Relaxed structures: Pm-3m YZn(100) on P21/m ZrTe3(001)

11 cells of YZn(100) on 6 of ZrTe3(001), with [021] along [010]; the film is strained by +3.2% and −1.6% in the plane and −0.6% along its normal. The learned potential PET-MAD placed the film on the substrate, for up to three pairs of terminations. DFT then relaxed up to 6 Å on each side of the interface, with the rest of the substrate held and the rest of the film rigid, and the same atoms of each slab alone.

The interface (72 Te, 44 Y, 44 Zn and 24 Zr atoms), relaxed in r2SCAN+rVV10:
184
Lattice="-7.9433 0 0 -3.9717 -17.7478 0 0 0 44.8" pbc="T T F"
Te -10.919 -16.751 6.598
Te -6.947 -16.751 6.598
Te -10.923 -13.961 6.647
Te -6.951 -13.961 6.647
Te -6.947 -10.835 6.598
Te -2.975 -10.835 6.598
Te -6.951 -8.045 6.647
Te -2.98 -8.045 6.647
Te -6.947 -4.919 6.598
Te -2.975 -4.919 6.598
Te -6.951 -2.129 6.647
Te -2.98 -2.129 6.647
Zr -8.935 -15.373 8.315
Zr -4.963 -15.373 8.315
Zr -8.935 -9.457 8.315
Zr -4.963 -9.457 8.315
Zr -4.963 -3.541 8.315
Zr -0.992 -3.541 8.315
Te -8.936 -12.411 9.46
Te -4.964 -12.411 9.46
Te -8.936 -6.495 9.46
Te -4.964 -6.495 9.46
Te -4.964 -0.579 9.46
Te -0.992 -0.579 9.46
Te -10.922 -15.381 10.518
Te -6.95 -15.381 10.518
Te -6.95 -9.465 10.518
Te -2.979 -9.465 10.518
Te -6.95 -3.549 10.518
Te -2.979 -3.549 10.518
Zr -6.95 -12.419 11.655
Zr -2.979 -12.419 11.655
Zr -6.95 -6.503 11.655
Zr -2.979 -6.503 11.655
Zr -6.95 -0.587 11.655
Zr -2.979 -0.587 11.655
Te -8.936 -13.834 13.321
Te -4.965 -13.834 13.321
Te -8.936 -7.918 13.321
Te -4.965 -7.918 13.321
Te -4.965 -2.002 13.321
Te -0.993 -2.002 13.321
Te -8.936 -16.959 13.394
Te -4.965 -16.959 13.394
Te -8.936 -11.043 13.394
Te -4.965 -11.043 13.394
Te -8.936 -5.127 13.394
Te -4.965 -5.127 13.394
Te -10.922 -15.375 16.695
Te -6.95 -15.375 16.695
Te -6.95 -9.459 16.695
Te -2.979 -9.459 16.695
Te -6.95 -3.543 16.695
Te -2.979 -3.543 16.695
Te -6.95 -12.585 16.768
Te -2.979 -12.585 16.768
Te -6.95 -6.669 16.768
Te -2.979 -6.669 16.768
Te -6.95 -0.753 16.768
Te -2.979 -0.753 16.768
Zr -8.936 -14 18.434
Zr -4.965 -14 18.434
Zr -8.936 -8.084 18.434
Zr -4.965 -8.084 18.434
Zr -4.965 -2.168 18.434
Zr -0.993 -2.168 18.434
Te -8.84 -11.014 19.539
Te -9.027 -16.979 19.553
Te -4.898 -16.932 19.608
Te -5.028 -11.062 19.599
Te -8.85 -5.158 19.589
Te -5.004 -5.102 19.619
Te -2.897 -8.073 20.598
Te -3.055 -2.205 20.612
Te -10.977 -13.995 20.687
Te -6.888 -13.996 20.695
Te -6.948 -8.067 20.668
Te -6.954 -2.197 20.686
Zr -2.89 -11.027 21.542
Zr -7.033 -16.96 21.556
Zr -2.927 -5.173 21.606
Zr -10.893 -16.87 21.871
Zr -6.981 -11.104 21.858
Zr -6.96 -5.106 21.868
Te -4.809 -9.619 23.177
Te -1.139 -0.61 23.223
Te -8.594 -15.401 23.435
Te -9.304 -12.578 23.449
Te -4.708 -6.665 23.377
Te -1.347 -3.58 23.433
Te -8.916 -9.604 23.482
Te -4.975 -0.62 23.472
Te -8.707 -6.508 23.844
Te -5.481 -3.786 24.174
Te -4.173 -15.507 24.396
Te -5.814 -12.377 24.448
Y -3.022 -5.118 25.714
Y -6.756 -14.816 26.046
Y -3.239 -13.078 26.039
Y -6.323 -6.604 25.959
Y -9.805 -16.499 26.051
Y -8.146 -11.393 26.061
Y -7.809 -3.418 26.084
Y -4.843 -9.875 26.189
Y -9.563 -8.321 26.184
Y -4.398 -1.815 26.192
Y -1.211 -0.201 26.218
Zn -3.994 -7.383 27.698
Zn -7.537 -17.141 27.799
Zn -8.977 -13.948 27.766
Zn -2.502 -10.732 27.771
Zn -7.187 -9.014 27.757
Zn -8.674 -5.815 27.81
Zn -2.122 -2.72 27.771
Zn -6.793 -1.071 27.789
Zn -4.293 -15.489 27.937
Zn -5.714 -12.374 27.928
Zn -5.336 -4.3 27.872
Y -8.074 -11.503 29.538
Y -6.314 -6.675 29.545
Y -3.029 -5.062 29.519
Y -9.893 -16.354 29.55
Y -6.636 -14.746 29.572
Y -3.377 -13.113 29.572
Y -4.847 -9.882 29.562
Y -9.556 -8.284 29.576
Y -7.691 -3.449 29.573
Y -4.47 -1.839 29.596
Y -1.207 -0.245 29.565
Zn -7.542 -17.16 31.299
Zn -4.292 -15.547 31.299
Zn -8.986 -13.934 31.299
Zn -5.737 -12.32 31.299
Zn -2.487 -10.707 31.299
Zn -7.181 -9.093 31.299
Zn -3.931 -7.48 31.299
Zn -8.625 -5.866 31.299
Zn -5.376 -4.253 31.299
Zn -2.126 -2.639 31.299
Zn -6.82 -1.026 31.299
Y -9.889 -16.354 33.064
Y -6.639 -14.74 33.064
Y -3.39 -13.127 33.064
Y -8.084 -11.513 33.064
Y -4.834 -9.9 33.064
Y -9.528 -8.287 33.064
Y -6.278 -6.673 33.064
Y -3.029 -5.06 33.064
Y -7.722 -3.446 33.064
Y -4.473 -1.833 33.064
Y -1.223 -0.219 33.064
Zn -7.539 -17.158 34.812
Zn -4.29 -15.544 34.812
Zn -8.983 -13.931 34.812
Zn -5.734 -12.318 34.812
Zn -2.484 -10.704 34.812
Zn -7.178 -9.091 34.812
Zn -3.928 -7.477 34.812
Zn -8.622 -5.864 34.812
Zn -5.373 -4.25 34.812
Zn -2.123 -2.637 34.812
Zn -6.817 -1.024 34.812
Y -9.89 -16.36 36.597
Y -6.641 -14.746 36.597
Y -3.392 -13.133 36.597
Y -8.085 -11.52 36.597
Y -4.836 -9.906 36.597
Y -9.529 -8.293 36.597
Y -6.28 -6.679 36.597
Y -3.03 -5.066 36.597
Y -7.724 -3.452 36.597
Y -4.475 -1.839 36.597
Y -1.225 -0.226 36.597
Zn -7.541 -17.166 38.175
Zn -4.291 -15.552 38.175
Zn -8.985 -13.939 38.175
Zn -5.735 -12.325 38.175
Zn -2.486 -10.712 38.175
Zn -7.18 -9.099 38.175
Zn -3.93 -7.485 38.175
Zn -8.624 -5.872 38.175
Zn -5.374 -4.258 38.175
Zn -2.125 -2.645 38.175
Zn -6.819 -1.031 38.175

The strained slab of Pm-3m YZn(100) alone (44 Y and 44 Zn atoms), relaxed in r2SCAN+rVV10:
88
Lattice="-7.9433 0 0 -3.9717 -17.7478 0 0 0 25.6" pbc="T T F"
Y -9.867 -16.367 6.814
Y -6.616 -14.754 6.814
Y -3.368 -13.139 6.815
Y -8.061 -11.527 6.815
Y -4.813 -9.914 6.815
Y -9.506 -8.301 6.813
Y -6.256 -6.688 6.815
Y -3.007 -5.073 6.813
Y -7.7 -3.461 6.814
Y -4.451 -1.846 6.814
Y -1.201 -0.233 6.814
Zn -7.52 -17.173 8.4
Zn -4.27 -15.56 8.402
Zn -8.963 -13.948 8.4
Zn -5.715 -12.334 8.401
Zn -2.464 -10.718 8.402
Zn -7.161 -9.107 8.402
Zn -3.908 -7.492 8.401
Zn -8.604 -5.881 8.398
Zn -5.353 -4.266 8.401
Zn -2.104 -2.654 8.399
Zn -6.797 -1.039 8.4
Y -9.867 -16.367 10.216
Y -6.617 -14.754 10.216
Y -3.367 -13.14 10.216
Y -8.062 -11.527 10.217
Y -4.812 -9.912 10.216
Y -9.505 -8.298 10.216
Y -6.256 -6.686 10.216
Y -3.006 -5.072 10.216
Y -7.701 -3.46 10.216
Y -4.451 -1.846 10.216
Y -1.202 -0.233 10.216
Zn -7.52 -17.172 11.964
Zn -4.271 -15.559 11.964
Zn -8.964 -13.946 11.964
Zn -5.715 -12.332 11.964
Zn -2.465 -10.719 11.964
Zn -7.159 -9.105 11.964
Zn -3.909 -7.492 11.964
Zn -8.603 -5.878 11.964
Zn -5.354 -4.265 11.964
Zn -2.104 -2.651 11.964
Zn -6.798 -1.038 11.964
Y -9.867 -16.366 13.73
Y -6.617 -14.752 13.73
Y -3.368 -13.139 13.73
Y -8.062 -11.525 13.73
Y -4.812 -9.912 13.73
Y -9.506 -8.299 13.73
Y -6.256 -6.685 13.73
Y -3.007 -5.072 13.73
Y -7.701 -3.458 13.73
Y -4.451 -1.845 13.73
Y -1.202 -0.231 13.73
Zn -7.517 -17.17 15.478
Zn -4.268 -15.556 15.478
Zn -8.961 -13.943 15.478
Zn -5.712 -12.33 15.478
Zn -2.462 -10.716 15.478
Zn -7.156 -9.103 15.478
Zn -3.907 -7.489 15.478
Zn -8.6 -5.876 15.478
Zn -5.351 -4.262 15.478
Zn -2.101 -2.649 15.478
Zn -6.795 -1.036 15.478
Y -9.869 -16.372 17.263
Y -6.619 -14.758 17.263
Y -3.37 -13.145 17.263
Y -8.063 -11.532 17.263
Y -4.814 -9.918 17.263
Y -9.508 -8.305 17.263
Y -6.258 -6.691 17.263
Y -3.009 -5.078 17.263
Y -7.702 -3.464 17.263
Y -4.453 -1.851 17.263
Y -1.203 -0.238 17.263
Zn -7.519 -17.178 18.841
Zn -4.269 -15.564 18.841
Zn -8.963 -13.951 18.841
Zn -5.714 -12.338 18.841
Zn -2.464 -10.724 18.841
Zn -7.158 -9.111 18.841
Zn -3.908 -7.497 18.841
Zn -8.602 -5.884 18.841
Zn -5.353 -4.27 18.841
Zn -2.103 -2.657 18.841
Zn -6.797 -1.043 18.841

The interface (72 Te, 44 Y, 44 Zn and 24 Zr atoms), relaxed in r2SCAN+rVV10:
184
Lattice="-7.9433 0 0 -3.9717 -17.7478 0 0 0 44.8" pbc="T T F"
Te -10.919 -16.751 6.776
Te -6.947 -16.751 6.776
Te -10.923 -13.961 6.826
Te -6.951 -13.961 6.826
Te -6.947 -10.835 6.776
Te -2.975 -10.835 6.776
Te -6.951 -8.045 6.826
Te -2.98 -8.045 6.826
Te -6.947 -4.919 6.776
Te -2.975 -4.919 6.776
Te -6.951 -2.129 6.826
Te -2.98 -2.129 6.826
Zr -8.935 -15.373 8.493
Zr -4.963 -15.373 8.493
Zr -8.935 -9.457 8.493
Zr -4.963 -9.457 8.493
Zr -4.963 -3.541 8.493
Zr -0.992 -3.541 8.493
Te -8.936 -12.411 9.638
Te -4.964 -12.411 9.638
Te -8.936 -6.495 9.638
Te -4.964 -6.495 9.638
Te -4.964 -0.579 9.638
Te -0.992 -0.579 9.638
Te -10.922 -15.381 10.696
Te -6.95 -15.381 10.696
Te -6.95 -9.465 10.696
Te -2.979 -9.465 10.696
Te -6.95 -3.549 10.696
Te -2.979 -3.549 10.696
Zr -6.95 -12.419 11.833
Zr -2.979 -12.419 11.833
Zr -6.95 -6.503 11.833
Zr -2.979 -6.503 11.833
Zr -6.95 -0.587 11.833
Zr -2.979 -0.587 11.833
Te -8.936 -13.834 13.499
Te -4.965 -13.834 13.499
Te -8.936 -7.918 13.499
Te -4.965 -7.918 13.499
Te -4.965 -2.002 13.499
Te -0.993 -2.002 13.499
Te -8.936 -16.959 13.572
Te -4.965 -16.959 13.572
Te -8.936 -11.043 13.572
Te -4.965 -11.043 13.572
Te -8.936 -5.127 13.572
Te -4.965 -5.127 13.572
Te -10.922 -15.375 16.874
Te -6.95 -15.375 16.874
Te -6.95 -12.585 16.947
Te -2.979 -12.585 16.947
Te -6.95 -9.459 16.874
Te -2.979 -9.459 16.874
Te -6.95 -6.669 16.947
Te -2.979 -6.669 16.947
Te -6.95 -3.543 16.874
Te -2.979 -3.543 16.874
Te -6.95 -0.753 16.947
Te -2.979 -0.753 16.947
Zr -8.936 -14 18.613
Zr -4.965 -14 18.613
Zr -8.936 -8.084 18.613
Zr -4.965 -8.084 18.613
Zr -4.965 -2.168 18.613
Zr -0.993 -2.168 18.613
Te -4.989 -11.057 19.748
Te -8.98 -11.049 19.744
Te -8.924 -16.969 19.769
Te -4.925 -16.949 19.767
Te -8.913 -5.13 19.788
Te -4.945 -5.133 19.76
Te -6.963 -8.081 20.81
Te -2.95 -8.079 20.826
Te -6.947 -2.203 20.812
Te -2.967 -2.198 20.784
Te -10.927 -14.027 20.859
Te -6.946 -14.021 20.851
Zr -10.887 -16.937 21.94
Zr -6.925 -16.913 21.899
Zr -6.989 -11.108 21.869
Zr -3.021 -11.092 21.913
Zr -6.902 -5.189 21.93
Zr -2.971 -5.135 21.919
Te -1.036 -0.739 23.395
Te -8.937 -9.576 23.491
Te -5.031 -9.604 23.455
Te -4.985 -3.682 23.521
Te -4.888 -0.749 23.472
Te -4.838 -6.688 23.595
Te -9.037 -12.531 23.697
Te -5.099 -12.54 23.74
Te -1.003 -3.62 23.748
Te -8.801 -15.535 23.872
Te -4.835 -15.516 23.949
Te -8.782 -6.542 24.055
Zn -6.822 -14.377 25.637
Zn -3.532 -4.697 25.632
Zn -6.373 -6.171 25.775
Zn -10.346 -16.713 25.859
Zn -3.425 -12.107 25.875
Zn -8.665 -10.941 25.919
Zn -2.133 -8.48 25.929
Zn -5.144 -1.464 26.048
Zn -0.973 -0.115 25.95
Zn -4.624 -9.637 26.057
Zn -7.642 -2.772 26.069
Y -8.876 -5.603 27.187
Y -4.5 -15.261 27.424
Y -9.184 -13.525 27.392
Y -7.792 -16.825 27.518
Y -5.925 -12.046 27.48
Y -2.393 -2.309 27.515
Y -7.323 -8.801 27.554
Y -4.179 -7.08 27.607
Y -5.555 -3.924 27.715
Y -2.709 -10.312 27.983
Y -7.039 -0.723 27.971
Zn -10.066 -15.844 29.309
Zn -9.639 -7.766 29.331
Zn -8.068 -3.345 29.271
Zn -5.503 -17.607 29.433
Zn -6.864 -14.437 29.357
Zn -3.6 -12.941 29.36
Zn -8.21 -11.254 29.438
Zn -5.129 -9.581 29.443
Zn -6.611 -6.368 29.38
Zn -3.111 -4.722 29.403
Zn -4.578 -1.484 29.446
Y -7.751 -16.839 31.102
Y -4.501 -15.226 31.102
Y -9.195 -13.612 31.102
Y -5.945 -11.999 31.102
Y -2.696 -10.385 31.102
Y -7.39 -8.772 31.102
Y -4.14 -7.159 31.102
Y -8.834 -5.545 31.102
Y -5.584 -3.932 31.102
Y -2.335 -2.318 31.102
Y -7.029 -0.705 31.102
Zn -5.404 -17.646 32.868
Zn -10.098 -16.032 32.868
Zn -6.848 -14.419 32.868
Zn -3.599 -12.806 32.868
Zn -8.292 -11.192 32.868
Zn -5.043 -9.579 32.868
Zn -1.793 -7.965 32.868
Zn -6.487 -6.352 32.868
Zn -3.237 -4.738 32.868
Zn -7.931 -3.125 32.868
Zn -4.682 -1.512 32.868
Y -7.75 -16.839 34.615
Y -4.5 -15.226 34.615
Y -9.194 -13.612 34.615
Y -5.945 -11.999 34.615
Y -2.695 -10.385 34.615
Y -7.389 -8.772 34.615
Y -4.139 -7.158 34.615
Y -8.833 -5.545 34.615
Y -5.584 -3.932 34.615
Y -2.334 -2.318 34.615
Y -7.028 -0.705 34.615
Zn -5.403 -17.648 36.444
Zn -10.097 -16.034 36.444
Zn -6.848 -14.421 36.444
Zn -3.598 -12.807 36.444
Zn -8.292 -11.194 36.444
Zn -5.042 -9.58 36.444
Zn -1.793 -7.967 36.444
Zn -6.487 -6.354 36.444
Zn -3.237 -4.74 36.444
Zn -7.931 -3.127 36.444
Zn -4.681 -1.513 36.444
Y -7.752 -16.847 38.061
Y -4.502 -15.234 38.061
Y -9.196 -13.62 38.061
Y -5.946 -12.007 38.061
Y -2.697 -10.394 38.061
Y -7.39 -8.78 38.061
Y -4.141 -7.167 38.061
Y -8.835 -5.553 38.061
Y -5.585 -3.94 38.061
Y -2.336 -2.326 38.061
Y -7.029 -0.713 38.061

The strained slab of Pm-3m YZn(100) alone (44 Y and 44 Zn atoms), relaxed in r2SCAN+rVV10:
88
Lattice="-7.9433 0 0 -3.9717 -17.7478 0 0 0 25.6" pbc="T T F"
Zn -5.281 -17.631 6.689
Zn -10.1 -16.133 6.707
Zn -6.843 -14.463 6.682
Zn -3.515 -12.742 6.708
Zn -8.396 -11.28 6.691
Zn -4.846 -9.564 6.71
Zn -1.95 -8.102 6.697
Zn -6.269 -6.263 6.696
Zn -3.409 -4.882 6.698
Zn -7.732 -3.056 6.697
Zn -4.811 -1.592 6.714
Y -8.811 -5.579 8.242
Y -7.707 -16.899 8.314
Y -4.48 -15.214 8.337
Y -5.942 -12.007 8.3
Y -7.364 -8.786 8.255
Y -2.309 -2.37 8.264
Y -9.169 -13.685 8.353
Y -2.66 -10.442 8.423
Y -4.116 -7.202 8.43
Y -5.563 -3.948 8.431
Y -7.018 -0.703 8.409
Zn -5.41 -17.689 10.146
Zn -6.819 -14.447 10.14
Zn -8.229 -11.203 10.146
Zn -5.073 -9.638 10.15
Zn -9.649 -7.956 10.14
Zn -6.528 -6.415 10.142
Zn -3.151 -4.739 10.143
Zn -7.966 -3.191 10.142
Zn -10.06 -16.053 10.156
Zn -3.598 -12.85 10.155
Zn -4.612 -1.519 10.152
Y -7.727 -16.87 11.888
Y -4.478 -15.256 11.888
Y -9.171 -13.643 11.888
Y -5.922 -12.029 11.888
Y -2.672 -10.416 11.888
Y -7.366 -8.803 11.888
Y -4.117 -7.189 11.888
Y -8.81 -5.576 11.888
Y -5.561 -3.962 11.888
Y -2.311 -2.349 11.888
Y -7.005 -0.735 11.888
Zn -5.38 -17.676 13.654
Zn -10.074 -16.063 13.654
Zn -6.825 -14.45 13.654
Zn -3.575 -12.836 13.654
Zn -8.269 -11.223 13.654
Zn -5.019 -9.609 13.654
Zn -9.713 -7.996 13.654
Zn -6.464 -6.382 13.654
Zn -3.214 -4.769 13.654
Zn -7.908 -3.155 13.654
Zn -4.658 -1.542 13.654
Y -7.726 -16.87 15.401
Y -4.477 -15.256 15.401
Y -9.171 -13.643 15.401
Y -5.921 -12.029 15.401
Y -2.672 -10.416 15.401
Y -7.365 -8.802 15.401
Y -4.116 -7.189 15.401
Y -8.81 -5.576 15.401
Y -5.56 -3.962 15.401
Y -2.311 -2.349 15.401
Y -7.004 -0.735 15.401
Zn -5.38 -17.678 17.23
Zn -10.074 -16.065 17.23
Zn -6.824 -14.451 17.23
Zn -3.575 -12.838 17.23
Zn -8.268 -11.224 17.23
Zn -5.019 -9.611 17.23
Zn -9.713 -7.997 17.23
Zn -6.463 -6.384 17.23
Zn -3.214 -4.771 17.23
Zn -7.907 -3.157 17.23
Zn -4.658 -1.544 17.23
Y -7.728 -16.878 18.846
Y -4.478 -15.264 18.846
Y -9.172 -13.651 18.846
Y -5.923 -12.037 18.846
Y -2.673 -10.424 18.846
Y -7.367 -8.811 18.846
Y -4.117 -7.197 18.846
Y -8.811 -5.584 18.846
Y -5.562 -3.97 18.846
Y -2.312 -2.357 18.846
Y -7.006 -0.744 18.846
